Relaxed structures from a DFT study of HCOOH adsorbed on hydroxylated monoclinic ZrO2(-111), with 4.5 bridging OH per nm²

They can include metastable forms and reference structures, such as a clean host or a free molecule. Learned potentials proposed many of the starting structures, and made any amorphous part.

A slab (CH14O80Zr36), relaxed in r2SCAN+rVV10 with the first 45 atoms held:
131
Lattice="11.9703 0 0 -4.9808 11.1149 0 0 0 27" pbc="T T F"
H 0.136 2.003 5.001
H 6.455 5.707 5.001
H 0.808 9.414 5
H 7.439 2.711 5.131
H 1.79 6.416 5.131
H -3.862 10.115 5.135
O -0.314 2.757 5.399
O 6.005 6.461 5.4
O 0.357 10.167 5.4
O 7.946 3.331 5.665
O 2.297 7.037 5.664
O -3.355 10.739 5.665
O 10.665 0.424 6.316
O 5.014 4.129 6.315
O -0.636 7.834 6.316
O 4.149 0.677 6.63
O 8.146 0.699 6.563
Zr 9.684 2.355 6.648
O -1.501 4.382 6.631
O 2.496 4.404 6.561
Zr 4.033 6.059 6.648
O -3.155 8.109 6.562
O 4.819 8.087 6.63
Zr -1.617 9.764 6.647
Zr 3.741 2.632 7.046
Zr -1.91 6.337 7.046
Zr 4.411 10.042 7.046
Zr 6.226 0.108 7.101
Zr 0.575 3.813 7.1
Zr 6.894 7.518 7.101
O 1.75 2.014 7.175
O 8.07 5.719 7.178
O 2.42 9.424 7.178
Zr 0.501 0.4 7.405
Zr 6.821 4.106 7.405
Zr 1.17 7.811 7.405
O 5.89 2.14 7.743
O 0.24 5.845 7.743
O 6.559 9.55 7.743
O -0.659 2.231 8.026
O 5.661 5.936 8.027
O 0.011 9.641 8.027
O 8.57 3.07 8.241
O 2.919 6.775 8.241
O -2.731 10.48 8.24
O 3.795 3.003 8.986
O -1.856 6.713 8.994
O 4.47 10.435 8.993
O 6.691 0.193 9.319
O 1.03 3.901 9.306
O 7.352 7.604 9.333
O 0.242 0.313 9.542
O 6.568 4.019 9.544
O 0.912 7.725 9.548
Zr 5.565 2.022 9.839
Zr -0.093 5.738 9.848
Zr 6.208 9.457 9.892
O 4.25 0.466 10.031
O -1.411 4.173 10.017
O 4.912 7.877 10.026
Zr -0.27 2.327 10.124
Zr 6.041 6.047 10.166
Zr 0.396 9.75 10.169
Zr 8.617 3.56 10.267
Zr 2.966 7.261 10.259
Zr -2.678 10.952 10.256
O 9.751 1.746 10.447
O 4.083 5.438 10.396
O -1.56 9.126 10.409
Zr 8.463 0.144 10.61
Zr 2.777 3.871 10.577
Zr -2.88 7.561 10.598
O 1.791 1.868 10.865
O 8.092 5.574 10.901
O 2.454 9.29 10.892
O 7.295 1.984 11.116
O 1.646 5.695 11.109
O -3.991 9.4 11.118
O 4.575 2.949 11.424
O -1.111 6.576 11.467
O 5.208 10.321 11.483
O -0.17 2.895 12.126
O 6.084 6.489 12.196
O 0.427 10.191 12.188
O 8.897 3.671 12.44
O 3.328 7.349 12.388
O -2.315 11.069 12.392
O 8.123 0.06 12.732
O 2.449 3.744 12.678
O -3.217 7.437 12.713
Zr 1.549 1.756 13.008
Zr 2.176 9.18 13.028
Zr 7.818 5.492 13.061
O 0.228 0.212 13.207
Zr 7.701 2.042 13.299
Zr 2.143 5.794 13.328
O 0.931 7.582 13.303
Zr -3.59 9.489 13.329
Zr 4.569 3.245 13.373
Zr -1.064 6.965 13.409
O 5.715 1.438 13.647
Zr -1.235 3.588 13.637
O 6.613 3.85 13.575
Zr 5.236 10.739 13.557
O 6.464 8.896 13.739
O 4.182 5.214 13.801
Zr 4.965 7.286 13.775
O -1.479 8.913 13.801
Zr -0.703 10.937 13.771
O 9.746 1.752 13.885
O 0.216 5.201 13.857
O -2.322 5.391 14.128
O 3.963 9.16 14.088
O 3.287 1.777 14.15
O 0.391 2.567 14.72
O 6.677 6.343 14.77
O 1.072 10.031 14.754
O 3.032 6.85 15.036
O -2.713 10.548 15.006
H 1.637 10.69 15.182
H 0.901 3.178 15.261
H 6.436 5.599 15.333
H 1.79 0.16 15.421
H 2.591 7.606 15.439
O 7.697 1.625 15.493
O 5.567 10.944 15.699
H 6.932 1.8 16.045
H 8.595 1.577 16.086
C 10.605 0.711 16.599
O 9.734 1.564 16.869
H 11.511 0.711 17.228

A slab (CH14O80Zr36), relaxed in r2SCAN+rVV10 with the first 45 atoms held:
131
Lattice="11.9703 0 0 -4.9808 11.1149 0 0 0 27" pbc="T T F"
H 0.136 2.003 5.001
H 6.455 5.707 5.001
H 0.808 9.414 5
H 7.439 2.711 5.131
H 1.79 6.416 5.131
H -3.862 10.115 5.135
O -0.314 2.757 5.399
O 6.005 6.461 5.4
O 0.357 10.167 5.4
O 7.946 3.331 5.665
O 2.297 7.037 5.664
O -3.355 10.739 5.665
O 10.665 0.424 6.316
O 5.014 4.129 6.315
O -0.636 7.834 6.316
O 4.149 0.677 6.63
O 8.146 0.699 6.563
Zr 9.684 2.355 6.648
O -1.501 4.382 6.631
O 2.496 4.404 6.561
Zr 4.033 6.059 6.648
O -3.155 8.109 6.562
O 4.819 8.087 6.63
Zr -1.617 9.764 6.647
Zr 3.741 2.632 7.046
Zr -1.91 6.337 7.046
Zr 4.411 10.042 7.046
Zr 6.226 0.108 7.101
Zr 0.575 3.813 7.1
Zr 6.894 7.518 7.101
O 1.75 2.014 7.175
O 8.07 5.719 7.178
O 2.42 9.424 7.178
Zr 0.501 0.4 7.405
Zr 6.821 4.106 7.405
Zr 1.17 7.811 7.405
O 5.89 2.14 7.743
O 0.24 5.845 7.743
O 6.559 9.55 7.743
O -0.659 2.231 8.026
O 5.661 5.936 8.027
O 0.011 9.641 8.027
O 8.57 3.07 8.241
O 2.919 6.775 8.241
O -2.731 10.48 8.24
O 3.796 3.006 8.984
O -1.856 6.716 8.993
O 4.471 10.435 8.994
O 6.693 0.193 9.319
O 1.031 3.902 9.304
O 7.352 7.604 9.334
O 0.242 0.314 9.541
O 6.568 4.019 9.545
O 0.912 7.726 9.548
Zr 5.566 2.023 9.839
Zr -0.093 5.738 9.846
Zr 6.208 9.458 9.892
O 4.25 0.466 10.024
O -1.411 4.173 10.011
O 4.913 7.876 10.026
Zr -0.27 2.328 10.125
Zr 6.04 6.047 10.169
Zr 0.396 9.752 10.169
Zr 8.618 3.56 10.266
Zr 2.967 7.263 10.26
Zr -2.676 10.956 10.254
O 9.754 1.745 10.447
O 4.084 5.438 10.398
O -1.559 9.128 10.412
Zr 8.465 0.142 10.612
Zr 2.777 3.871 10.575
Zr -2.88 7.562 10.596
O 1.79 1.87 10.861
O 8.091 5.574 10.902
O 2.455 9.293 10.892
O 7.3 1.983 11.113
O 1.646 5.697 11.106
O -3.991 9.404 11.116
O 4.564 2.936 11.424
O -1.114 6.574 11.463
O 5.209 10.314 11.489
O -0.167 2.904 12.125
O 6.079 6.489 12.204
O 0.432 10.201 12.189
O 8.918 3.674 12.439
O 3.326 7.354 12.385
O -2.307 11.077 12.389
O 8.124 0.061 12.737
O 2.446 3.748 12.676
O -3.215 7.445 12.71
Zr 1.554 1.764 13.006
Zr 2.182 9.181 13.027
Zr 7.817 5.485 13.059
O 0.23 0.219 13.193
Zr 7.704 2.045 13.292
Zr 2.139 5.799 13.319
O 0.928 7.588 13.292
Zr -3.582 9.501 13.316
Zr 4.572 3.255 13.371
Zr -1.066 6.971 13.403
O 6.604 3.854 13.485
Zr -1.233 3.593 13.637
Zr 5.245 10.743 13.564
O 5.723 1.445 13.664
O 4.178 5.226 13.78
Zr 4.963 7.271 13.786
O -1.479 8.919 13.806
O 6.488 8.911 13.795
Zr -0.696 10.946 13.771
O 9.753 1.749 13.874
O 0.209 5.208 13.853
O 3.291 1.78 14.148
O -2.331 5.406 14.138
O 3.976 9.151 14.083
O 0.395 2.568 14.717
O 6.691 6.33 14.771
O 1.076 10.03 14.756
O 3.019 6.85 15.03
O -2.717 10.553 15.006
H 1.631 10.688 15.196
H 0.905 3.17 15.269
H 7.192 6.925 15.338
H 1.786 0.168 15.417
H 2.576 7.603 15.437
O 7.716 1.716 15.497
O 5.557 10.967 15.708
H 8.616 1.661 16.072
H 6.968 1.937 16.057
C 10.631 0.761 16.579
O 9.784 1.639 16.842
H 11.551 0.761 17.188

A slab (CH14O80Zr36), relaxed in r2SCAN+rVV10 with the first 45 atoms held:
131
Lattice="11.9703 0 0 -4.9808 11.1149 0 0 0 27" pbc="T T F"
H 0.136 2.003 5.001
H 6.455 5.707 5.001
H 0.808 9.414 5
H 7.439 2.711 5.131
H 1.79 6.416 5.131
H -3.862 10.115 5.135
O -0.314 2.757 5.399
O 6.005 6.461 5.4
O 0.357 10.167 5.4
O 7.946 3.331 5.665
O 2.297 7.037 5.664
O -3.355 10.739 5.665
O 10.665 0.424 6.316
O 5.014 4.129 6.315
O -0.636 7.834 6.316
O 4.149 0.677 6.63
O 8.146 0.699 6.563
Zr 9.684 2.355 6.648
O -1.501 4.382 6.631
O 2.496 4.404 6.561
Zr 4.033 6.059 6.648
O -3.155 8.109 6.562
O 4.819 8.087 6.63
Zr -1.617 9.764 6.647
Zr 3.741 2.632 7.046
Zr -1.91 6.337 7.046
Zr 4.411 10.042 7.046
Zr 6.226 0.108 7.101
Zr 0.575 3.813 7.1
Zr 6.894 7.518 7.101
O 1.75 2.014 7.175
O 8.07 5.719 7.178
O 2.42 9.424 7.178
Zr 0.501 0.4 7.405
Zr 6.821 4.106 7.405
Zr 1.17 7.811 7.405
O 5.89 2.14 7.743
O 0.24 5.845 7.743
O 6.559 9.55 7.743
O -0.659 2.231 8.026
O 5.661 5.936 8.027
O 0.011 9.641 8.027
O 8.57 3.07 8.241
O 2.919 6.775 8.241
O -2.731 10.48 8.24
O 3.793 3.007 8.984
O -1.864 6.692 8.996
O 4.471 10.423 8.986
O 6.682 0.192 9.312
O 1.025 3.905 9.315
O 7.356 7.593 9.327
O 0.24 0.311 9.545
O 6.571 4.022 9.541
O 0.908 7.719 9.543
Zr 5.557 2.031 9.843
Zr -0.093 5.736 9.847
Zr 6.23 9.44 9.855
O 4.252 0.467 10.044
O 4.921 7.878 10.03
O -1.405 4.165 10.066
Zr -0.27 2.331 10.161
Zr 6.039 6.038 10.173
Zr 0.387 9.739 10.166
Zr 8.619 3.543 10.282
Zr 2.968 7.267 10.259
Zr -2.682 10.957 10.256
O 9.745 1.729 10.435
O 4.083 5.449 10.394
O -1.573 9.125 10.391
Zr 8.424 0.155 10.569
Zr 2.777 3.877 10.579
Zr -2.88 7.559 10.601
O 1.8 1.871 10.857
O 8.095 5.548 10.926
O 2.453 9.284 10.879
O 7.297 1.995 11.106
O 1.65 5.706 11.117
O -4.002 9.397 11.115
O 4.583 2.985 11.413
O -1.101 6.607 11.45
O 5.211 10.316 11.445
O -0.196 2.793 12.185
O 6.08 6.484 12.206
O 0.412 10.132 12.18
O 3.33 7.367 12.402
O -2.323 11.058 12.388
O 8.91 3.621 12.511
O 8.101 0.041 12.662
O 2.451 3.741 12.67
O -3.233 7.44 12.699
Zr 1.55 1.757 13.013
Zr 2.164 9.186 13.033
Zr 7.813 5.473 13.073
O 0.241 0.173 13.248
Zr 7.702 1.994 13.347
Zr 2.143 5.788 13.332
Zr -3.572 9.48 13.335
Zr 4.579 3.234 13.371
Zr -1.063 6.966 13.391
O 0.943 7.576 13.351
Zr 5.241 10.716 13.389
O 5.7 1.41 13.498
O 6.627 3.82 13.636
Zr -1.243 3.577 13.761
O 0.195 5.184 13.814
O 4.181 5.215 13.793
Zr 4.961 7.285 13.789
O -1.487 8.907 13.794
O 6.459 8.905 13.791
Zr -0.702 10.938 13.765
O 9.755 1.603 13.921
O 3.307 1.775 14.149
O -2.341 5.452 14.114
O 3.975 9.214 14.119
O 0.459 2.523 14.697
O 1.069 10.078 14.736
O 6.654 6.319 14.788
O 3.058 6.859 15.041
O -2.681 10.548 15.011
H 1.577 10.833 15.092
H 6.365 5.541 15.279
H 1.848 0.178 15.422
O 7.513 1.302 15.45
H 2.612 7.614 15.443
H 0.853 2.962 15.454
O 10.175 3.615 15.927
H 9.673 4.414 16.12
H 9.713 2.81 16.371
C 8.157 1.014 16.517
H 7.821 0.09 17.022
O 9.076 1.648 17.038

A slab (CH14O80Zr36), relaxed in r2SCAN+rVV10 with the first 45 atoms held:
131
Lattice="11.9703 0 0 -4.9808 11.1149 0 0 0 27" pbc="T T F"
H 0.136 2.003 5.001
H 6.455 5.707 5.001
H 0.808 9.414 5
H 7.439 2.711 5.131
H 1.79 6.416 5.131
H -3.862 10.115 5.135
O -0.314 2.757 5.399
O 6.005 6.461 5.4
O 0.357 10.167 5.4
O 7.946 3.331 5.665
O 2.297 7.037 5.664
O -3.355 10.739 5.665
O 10.665 0.424 6.316
O 5.014 4.129 6.315
O -0.636 7.834 6.316
O 4.149 0.677 6.63
O 8.146 0.699 6.563
Zr 9.684 2.355 6.648
O -1.501 4.382 6.631
O 2.496 4.404 6.561
Zr 4.033 6.059 6.648
O -3.155 8.109 6.562
O 4.819 8.087 6.63
Zr -1.617 9.764 6.647
Zr 3.741 2.632 7.046
Zr -1.91 6.337 7.046
Zr 4.411 10.042 7.046
Zr 6.226 0.108 7.101
Zr 0.575 3.813 7.1
Zr 6.894 7.518 7.101
O 1.75 2.014 7.175
O 8.07 5.719 7.178
O 2.42 9.424 7.178
Zr 0.501 0.4 7.405
Zr 6.821 4.106 7.405
Zr 1.17 7.811 7.405
O 5.89 2.14 7.743
O 0.24 5.845 7.743
O 6.559 9.55 7.743
O -0.659 2.231 8.026
O 5.661 5.936 8.027
O 0.011 9.641 8.027
O 8.57 3.07 8.241
O 2.919 6.775 8.241
O -2.731 10.48 8.24
O 3.81 3.055 8.961
O -1.857 6.718 8.994
O 4.475 10.417 8.996
O 6.685 0.19 9.309
O 1.022 3.912 9.307
O 7.356 7.6 9.333
O 0.232 0.304 9.545
O 6.567 4.026 9.545
O 0.917 7.739 9.541
Zr 5.553 2.03 9.825
Zr -0.093 5.753 9.839
Zr 6.23 9.434 9.862
O 4.238 0.453 9.961
O -1.397 4.175 10.028
O 4.919 7.868 10.009
Zr -0.288 2.338 10.162
Zr 6.055 6.03 10.216
Zr 0.379 9.755 10.161
Zr -2.681 10.954 10.241
Zr 8.622 3.586 10.285
Zr 2.979 7.277 10.255
O 9.75 1.733 10.44
O -1.56 9.131 10.428
Zr 2.762 3.876 10.54
O 4.104 5.433 10.464
Zr 8.44 0.161 10.578
Zr -2.893 7.549 10.613
O 1.773 1.88 10.827
O 8.12 5.583 10.921
O 2.446 9.303 10.892
O 7.305 1.983 11.055
O 1.655 5.728 11.096
O -3.999 9.4 11.127
O 4.417 2.773 11.381
O -1.095 6.606 11.45
O 5.216 10.288 11.484
O -0.213 2.792 12.214
O 6.13 6.637 12.213
O 0.457 10.3 12.188
O 9.063 3.645 12.447
O 3.357 7.404 12.393
O -2.315 11.07 12.372
O 8.147 0.134 12.684
O 2.453 3.787 12.652
O 6.454 3.93 12.678
O -3.205 7.46 12.726
Zr 1.579 1.77 12.956
Zr 2.192 9.243 13.018
Zr 7.817 5.429 13.146
Zr 7.608 2.188 13.206
O 0.25 0.209 13.254
Zr 4.563 3.314 13.281
Zr 2.171 5.839 13.296
O 0.958 7.639 13.27
Zr -3.546 9.502 13.324
Zr -1.051 7.032 13.374
Zr 5.277 10.672 13.442
O 5.794 1.584 13.813
Zr -1.17 3.732 13.789
O 0.245 5.249 13.835
O 4.196 5.248 13.782
Zr 4.992 7.296 13.778
O 6.477 8.946 13.832
O -1.462 8.976 13.773
Zr -0.696 10.99 13.772
O 3.333 1.779 14.074
O -2.257 5.509 14.112
O 3.976 9.219 14.128
O 9.553 1.579 14.152
O 0.612 2.556 14.695
O 1.058 10.058 14.748
O 7.691 3.715 14.764
O 6.65 6.3 14.771
O 3.024 6.865 15.025
O -2.644 10.587 15.008
H 1.567 10.636 15.325
H 1.901 0.226 15.418
H 1.073 3.051 15.377
H 8.434 3.72 15.391
H 6.545 5.589 15.415
H 2.567 7.612 15.428
H -0.298 1.243 15.532
C 9.848 1.766 15.553
O 10.205 3.049 15.718
O 10.846 0.792 15.822
H 8.974 1.479 16.158

A slab (CH14O80Zr36), relaxed in r2SCAN+rVV10 with the first 45 atoms held:
131
Lattice="11.9703 0 0 -4.9808 11.1149 0 0 0 27" pbc="T T F"
H 0.136 2.003 5.001
H 6.455 5.707 5.001
H 0.808 9.414 5
H 7.439 2.711 5.131
H 1.79 6.416 5.131
H -3.862 10.115 5.135
O -0.314 2.757 5.399
O 6.005 6.461 5.4
O 0.357 10.167 5.4
O 7.946 3.331 5.665
O 2.297 7.037 5.664
O -3.355 10.739 5.665
O 10.665 0.424 6.316
O 5.014 4.129 6.315
O -0.636 7.834 6.316
O 4.149 0.677 6.63
O 8.146 0.699 6.563
Zr 9.684 2.355 6.648
O -1.501 4.382 6.631
O 2.496 4.404 6.561
Zr 4.033 6.059 6.648
O -3.155 8.109 6.562
O 4.819 8.087 6.63
Zr -1.617 9.764 6.647
Zr 3.741 2.632 7.046
Zr -1.91 6.337 7.046
Zr 4.411 10.042 7.046
Zr 6.226 0.108 7.101
Zr 0.575 3.813 7.1
Zr 6.894 7.518 7.101
O 1.75 2.014 7.175
O 8.07 5.719 7.178
O 2.42 9.424 7.178
Zr 0.501 0.4 7.405
Zr 6.821 4.106 7.405
Zr 1.17 7.811 7.405
O 5.89 2.14 7.743
O 0.24 5.845 7.743
O 6.559 9.55 7.743
O -0.659 2.231 8.026
O 5.661 5.936 8.027
O 0.011 9.641 8.027
O 8.57 3.07 8.241
O 2.919 6.775 8.241
O -2.731 10.48 8.24
O 3.796 3.015 8.998
O -1.853 6.707 8.988
O 4.465 10.426 8.989
O 6.679 0.205 9.323
O 1.044 3.901 9.329
O 7.357 7.602 9.311
O 0.242 0.314 9.545
O 6.56 4.018 9.547
O 0.913 7.722 9.547
Zr -0.081 5.729 9.842
Zr 6.229 9.439 9.844
Zr 5.546 2.041 9.872
O 4.241 0.46 10.021
O -1.401 4.168 10.019
O 4.914 7.879 10.006
Zr -0.281 2.344 10.165
Zr 6.041 6.043 10.165
Zr 0.388 9.752 10.162
Zr 8.617 3.551 10.26
Zr 2.971 7.268 10.256
Zr -2.683 10.949 10.253
O 9.741 1.728 10.413
O 4.095 5.438 10.41
O -1.562 9.126 10.404
Zr 8.421 0.166 10.586
Zr 2.805 3.858 10.618
Zr -2.878 7.562 10.583
O 1.783 1.865 10.876
O 8.104 5.569 10.882
O 2.443 9.298 10.874
O 7.302 1.999 11.122
O 1.664 5.696 11.124
O -4.011 9.393 11.113
O -1.102 6.59 11.434
O 5.223 10.308 11.445
O 4.531 2.876 11.486
O -0.232 2.801 12.199
O 6.126 6.572 12.169
O 0.443 10.233 12.19
O 9 3.657 12.403
O 3.32 7.411 12.384
O -2.346 11.022 12.38
O 8.103 0.055 12.694
O 2.417 3.725 12.739
O -3.204 7.449 12.686
Zr 1.543 1.75 12.979
Zr 7.833 5.482 13.022
Zr 2.191 9.195 13.022
Zr 7.755 2.085 13.349
O 6.581 3.88 13.27
Zr 2.117 5.791 13.304
O 0.946 7.58 13.316
Zr -3.529 9.476 13.332
O 0.279 0.177 13.393
Zr -1.051 6.948 13.372
Zr 5.265 10.664 13.387
Zr 4.584 3.266 13.491
O 4.198 5.28 13.58
Zr 4.971 7.258 13.75
O 9.855 1.507 13.849
Zr -1.357 3.563 13.768
O 0.168 5.163 13.802
O -1.456 8.906 13.771
O 6.503 8.892 13.85
Zr -0.678 10.92 13.783
O 5.857 1.484 13.898
O 3.312 1.662 14.048
O -2.342 5.475 14.123
O 3.983 9.177 14.128
O 0.443 2.6 14.814
O 6.683 6.261 14.755
O 1.061 9.976 14.769
O 8.656 3.149 15.039
O 3.069 6.774 15.037
O -2.598 10.487 15.059
H 0.115 1.819 15.276
H 7.189 6.884 15.287
H 1.56 10.634 15.265
H 1.967 0.149 15.444
H 8.196 3.901 15.432
H 2.618 7.51 15.466
H 1.565 3.407 15.694
O 4.115 3.657 15.732
O 1.98 3.96 16.438
C 3.276 4.068 16.517
H 3.573 4.599 17.427
